Relaxed structures from a DFT study of a free-standing (111) film of 2 cation layers cut from polar orthorhombic (Pca21) ZrO2; polar axis c, bare

They can include metastable forms, forms that only their symmetry keeps from distorting, and reference structures, such as a clean host or a free molecule. Many lattices were held, and may come from another functional. Learned potentials proposed many of the starting structures, and made any amorphous part.

A film (16 O and 8 Zr atoms), relaxed in r2SCAN+rVV10:
24
Lattice="7.1749 0 0 3.5716 6.3778 0 0 0 19.2" pbc="T T F"
O 8.831 5.183 6.991
O 4.702 6.236 7.189
O 3.565 2.627 7.314
O 7.069 2.516 7.713
Zr 3.384 4.884 7.898
Zr 1.839 1.546 8.015
Zr 5.161 1.818 8.338
Zr 7.388 4.597 8.319
O 3.556 0.311 8.626
O 5.299 4.058 8.866
O 9.082 3.63 9.003
O 6.374 0.1 9.193
O 1.55 1.325 10.009
O 4.578 2.067 10.206
O 7.272 4.712 10.431
Zr 5.41 3.848 10.985
Zr 7.009 0.216 11.149
Zr 3.467 0.472 11.117
Zr 8.845 3.172 11.061
O 3.357 4.466 11.054
O 6.9 2.446 11.618
O 5.317 5.778 11.785
O 5.217 0.055 11.978
O 2.754 2.002 12.209

A film (16 O and 8 Zr atoms), relaxed in r2SCAN+rVV10:
24
Lattice="7.1749 0 0 3.5716 6.3778 0 0 0 19" pbc="T T F"
O 4.607 6.316 6.977
O 8.753 5.737 7.102
O 3.555 2.487 7.183
O 6.939 2.54 7.608
Zr 1.777 1.585 7.902
Zr 3.449 4.942 7.867
Zr 5.13 1.392 8.008
Zr 7.283 4.614 8.215
O 3.35 0.262 8.649
O 9.044 3.678 8.751
O 5.216 4.343 8.791
O 6.519 0.074 9.149
O 1.503 1.431 9.906
O 4.706 2 9.893
O 7.262 4.64 10.287
Zr 5.358 3.794 10.813
Zr 3.459 0.491 10.947
Zr 8.835 3.217 10.921
O 3.35 4.443 10.924
Zr 7.038 0.274 11.099
O 6.902 2.443 11.577
O 5.321 5.783 11.621
O 5.199 0.019 11.814
O 2.839 2.041 12.023
